Relaxed surfaces of Na3AuGe4 (Pmmn)

Miller indices refer to the conventional cell with roughly a = 6.0 Å, b = 10.7 Å, c = 6.0 Å. A slab's termination, or an adsorbate's site, needn't be the most stable one. Unless it was free, the lattice is the bulk crystal's, which may come from another functional.

A (110) slab with C added as an adsorbate (8 Au, 1 C, 32 Ge and 24 Na atoms), relaxed in RPBE with the first 42 atoms held:
65
Lattice="12.3537 0 0 0 12.6409 0 0 0 25.5653" pbc="T T F"
Na 0.476 5.047 7.017
Na 11.878 11.368 7.017
Ge 9.788 3.812 7.463
Ge 2.566 10.133 7.463
Na 8.094 0.627 7.601
Ge 3.353 3.892 7.564
Na 4.26 6.948 7.601
Ge 9 10.212 7.564
Na 2.494 0.592 7.662
Na 9.86 6.913 7.662
Ge 5.147 2.143 7.916
Ge 7.207 8.464 7.916
Ge 11.293 1.856 8.233
Ge 1.06 8.177 8.233
Au 7.386 3.386 8.531
Au 4.968 9.707 8.531
Au 1.206 2.985 9.035
Au 11.147 9.305 9.035
Ge 5.11 4.492 9.41
Ge 7.244 10.813 9.41
Ge 11.299 4.3 9.634
Ge 1.055 10.62 9.634
Ge 3.578 2.484 10.043
Ge 9.49 2.518 9.988
Ge 2.864 8.839 9.988
Ge 8.775 8.805 10.043
Na 2.116 5.632 10.298
Na 8.099 5.674 10.338
Na 4.255 11.995 10.338
Na 10.238 11.953 10.298
Na 6.691 1.898 11.371
Na 5.663 8.218 11.371
Na 0.514 1.431 11.694
Na 11.84 7.752 11.694
Na 10.432 3.975 12.727
Na 1.922 10.296 12.727
Na 4.061 4.017 12.768
Na 8.293 10.337 12.768
Ge 9.755 0.845 13.022
Ge 2.599 7.165 13.022
Ge 3.313 0.811 13.078
Ge 9.041 7.131 13.078
Ge 11.58 11.47 13.244
Ge 7.213 5.355 13.415
Ge 5.3 11.934 13.609
Ge 1.066 5.162 13.693
Au 4.961 6.694 14.075
C 9.928 11.888 14.253
Au 11.12 6.276 14.548
Au 1.234 12.496 14.679
Ge 7.249 7.784 14.829
Ge 4.887 1.675 14.964
Ge 0.99 7.525 15.127
Ge 11.198 0.76 15.199
Au 7.156 0.509 15.28
Na 3.512 9.097 15.436
Na 1.986 2.712 15.482
Ge 2.814 5.808 15.536
Na 10.491 9.136 15.537
Ge 8.724 5.825 15.583
Na 8.972 2.789 15.713
Ge 3.604 12.202 15.685
Na 5.737 4.532 16.035
Ge 9.207 11.842 16.108
Na 6.5 10.471 16.257

A (110) slab with C added as an adsorbate (8 Au, 1 C, 32 Ge and 24 Na atoms), relaxed in RPBE with the first 42 atoms held:
65
Lattice="12.3537 0 0 0 12.6409 0 0 0 25.5653" pbc="T T F"
Na 0.476 5.047 7.017
Na 11.878 11.368 7.017
Ge 9.788 3.812 7.463
Ge 2.566 10.133 7.463
Na 8.094 0.627 7.601
Ge 3.353 3.892 7.564
Na 4.26 6.948 7.601
Ge 9 10.212 7.564
Na 2.494 0.592 7.662
Na 9.86 6.913 7.662
Ge 5.147 2.143 7.916
Ge 7.207 8.464 7.916
Ge 11.293 1.856 8.233
Ge 1.06 8.177 8.233
Au 7.386 3.386 8.531
Au 4.968 9.707 8.531
Au 1.206 2.985 9.035
Au 11.147 9.305 9.035
Ge 5.11 4.492 9.41
Ge 7.244 10.813 9.41
Ge 11.299 4.3 9.634
Ge 1.055 10.62 9.634
Ge 3.578 2.484 10.043
Ge 9.49 2.518 9.988
Ge 2.864 8.839 9.988
Ge 8.775 8.805 10.043
Na 2.116 5.632 10.298
Na 8.099 5.674 10.338
Na 4.255 11.995 10.338
Na 10.238 11.953 10.298
Na 6.691 1.898 11.371
Na 5.663 8.218 11.371
Na 0.514 1.431 11.694
Na 11.84 7.752 11.694
Na 10.432 3.975 12.727
Na 1.922 10.296 12.727
Na 4.061 4.017 12.768
Na 8.293 10.337 12.768
Ge 9.755 0.845 13.022
Ge 2.599 7.165 13.022
Ge 3.313 0.811 13.078
Ge 9.041 7.131 13.078
Ge 5.206 11.614 13.281
Ge 7.203 5.377 13.429
Ge 11.195 11.428 13.619
Ge 1.083 5.141 13.698
Au 7.4 0.241 13.997
Au 4.956 6.713 14.05
Au 1.069 12.477 14.448
Au 11.13 6.233 14.541
Ge 5.354 1.765 14.552
Ge 7.255 7.789 14.843
Ge 11.305 1.2 15.123
Ge 0.982 7.539 15.097
Na 8.574 2.739 15.337
Ge 3.468 11.967 15.398
Ge 2.792 5.808 15.538
Na 10.406 8.994 15.465
Ge 9.524 12.096 15.516
C 3.796 1.25 15.557
Ge 8.736 5.807 15.599
Na 3.567 8.958 15.57
Na 1.814 2.721 15.733
Na 6.678 10.744 15.91
Na 5.698 4.762 16.128

A (110) slab with C added as an adsorbate (8 Au, 1 C, 32 Ge and 24 Na atoms), relaxed in RPBE with the first 42 atoms held:
65
Lattice="12.3537 0 0 0 12.6409 0 0 0 25.5653" pbc="T T F"
Na 0.476 5.047 7.017
Na 11.878 11.368 7.017
Ge 9.788 3.812 7.463
Ge 2.566 10.133 7.463
Na 8.094 0.627 7.601
Ge 3.353 3.892 7.564
Na 4.26 6.948 7.601
Ge 9 10.212 7.564
Na 2.494 0.592 7.662
Na 9.86 6.913 7.662
Ge 5.147 2.143 7.916
Ge 7.207 8.464 7.916
Ge 11.293 1.856 8.233
Ge 1.06 8.177 8.233
Au 7.386 3.386 8.531
Au 4.968 9.707 8.531
Au 1.206 2.985 9.035
Au 11.147 9.305 9.035
Ge 5.11 4.492 9.41
Ge 7.244 10.813 9.41
Ge 11.299 4.3 9.634
Ge 1.055 10.62 9.634
Ge 3.578 2.484 10.043
Ge 9.49 2.518 9.988
Ge 2.864 8.839 9.988
Ge 8.775 8.805 10.043
Na 2.116 5.632 10.298
Na 8.099 5.674 10.338
Na 4.255 11.995 10.338
Na 10.238 11.953 10.298
Na 6.691 1.898 11.371
Na 5.663 8.218 11.371
Na 0.514 1.431 11.694
Na 11.84 7.752 11.694
Na 10.432 3.975 12.727
Na 1.922 10.296 12.727
Na 4.061 4.017 12.768
Na 8.293 10.337 12.768
Ge 9.755 0.845 13.022
Ge 2.599 7.165 13.022
Ge 3.313 0.811 13.078
Ge 9.041 7.131 13.078
Ge 5.14 11.549 13.455
Ge 7.184 5.356 13.561
Ge 11.263 11.467 13.623
Ge 1.048 5.211 13.704
Au 7.464 0.122 14.061
Ge 5.513 1.737 14.209
Au 4.942 6.643 14.199
Au 11.112 6.269 14.521
Au 1.109 12.488 14.591
Ge 7.261 7.795 14.865
Ge 0.947 7.664 15.028
Ge 11.296 1.231 15.112
Na 8.557 2.8 15.312
C 3.952 1.645 15.364
Na 3.642 9.137 15.387
Na 10.39 8.997 15.478
Ge 9.584 12.077 15.536
Na 1.715 2.808 15.601
Ge 2.71 5.945 15.588
Ge 3.514 12.355 15.569
Ge 8.757 5.86 15.664
Na 6.787 10.668 16.021
Na 5.013 4.101 16.069

A (110) slab (8 Au, 32 Ge and 24 Na atoms), relaxed in RPBE with the first 42 atoms held:
64
Lattice="12.3537 0 0 0 12.6409 0 0 0 25.5653" pbc="T T F"
Na 0.476 5.047 7.017
Na 11.878 11.368 7.017
Ge 9.788 3.812 7.463
Ge 2.566 10.133 7.463
Na 8.094 0.627 7.601
Ge 3.353 3.892 7.564
Na 4.26 6.948 7.601
Ge 9 10.212 7.564
Na 2.494 0.592 7.662
Na 9.86 6.913 7.662
Ge 5.147 2.143 7.916
Ge 7.207 8.464 7.916
Ge 11.293 1.856 8.233
Ge 1.06 8.177 8.233
Au 7.386 3.386 8.531
Au 4.968 9.707 8.531
Au 1.206 2.985 9.035
Au 11.147 9.305 9.035
Ge 5.11 4.492 9.41
Ge 7.244 10.813 9.41
Ge 11.299 4.3 9.634
Ge 1.055 10.62 9.634
Ge 3.578 2.484 10.043
Ge 9.49 2.518 9.988
Ge 2.864 8.839 9.988
Ge 8.775 8.805 10.043
Na 2.116 5.632 10.298
Na 8.099 5.674 10.338
Na 4.255 11.995 10.338
Na 10.238 11.953 10.298
Na 6.691 1.898 11.371
Na 5.663 8.218 11.371
Na 0.514 1.431 11.694
Na 11.84 7.752 11.694
Na 10.432 3.975 12.727
Na 1.922 10.296 12.727
Na 4.061 4.017 12.768
Na 8.293 10.337 12.768
Ge 9.755 0.845 13.022
Ge 2.599 7.165 13.022
Ge 3.313 0.811 13.078
Ge 9.041 7.131 13.078
Ge 7.231 5.351 13.431
Ge 5.123 11.671 13.425
Ge 1.066 5.156 13.65
Ge 11.288 11.477 13.652
Au 7.384 0.342 14.032
Au 4.97 6.664 14.034
Au 11.143 6.26 14.536
Au 1.212 12.575 14.54
Ge 5.117 1.47 14.832
Ge 7.238 7.793 14.834
Ge 11.327 1.181 15.149
Ge 1.028 7.501 15.149
Na 8.677 2.733 15.412
Na 3.678 9.051 15.413
Na 1.909 2.699 15.462
Ge 2.821 5.751 15.498
Na 10.44 9.022 15.465
Ge 9.532 12.074 15.499
Ge 8.741 5.835 15.603
Ge 3.615 12.153 15.6
Na 5.698 4.589 16.04
Na 6.652 10.911 16.041
